Relaxed crystal structures

Ca2NI (R-3m), relaxed in r2SCAN:
{"group": "R-3m", "cell": {"a": 3.805, "c": 21.785}, "sites": [["Ca", "6c", 0, 0, 0.2786], ["N", "3a", 0, 0, 0], ["I", "3b", 0, 0, 0.5]]}

LiN3 (R-3m), relaxed in r2SCAN:
{"group": "R-3m", "cell": {"a": 3.255, "c": 14.303}, "sites": [["Li", "3a", 0, 0, 0], ["N", "3b", 0, 0, 0.5], ["N", "6c", 0, 0, 0.4181]]}

InN3 (R-3m), relaxed in r2SCAN:
{"group": "R-3m", "cell": {"a": 4.22, "c": 15.853}, "sites": [["In", "3a", 0, 0, 0], ["N", "3b", 0, 0, 0.5], ["N", "6c", 0, 0, 0.4256]]}

InN3 (I4/mcm), relaxed in r2SCAN:
{"group": "I4/mcm", "cell": {"a": 6.374, "c": 6.59}, "sites": [["In", "4a", 0, 0, 0.25], ["N", "4d", 0, 0.5, 0], ["N", "8h", 0.1307, 0.6307, 0]]}
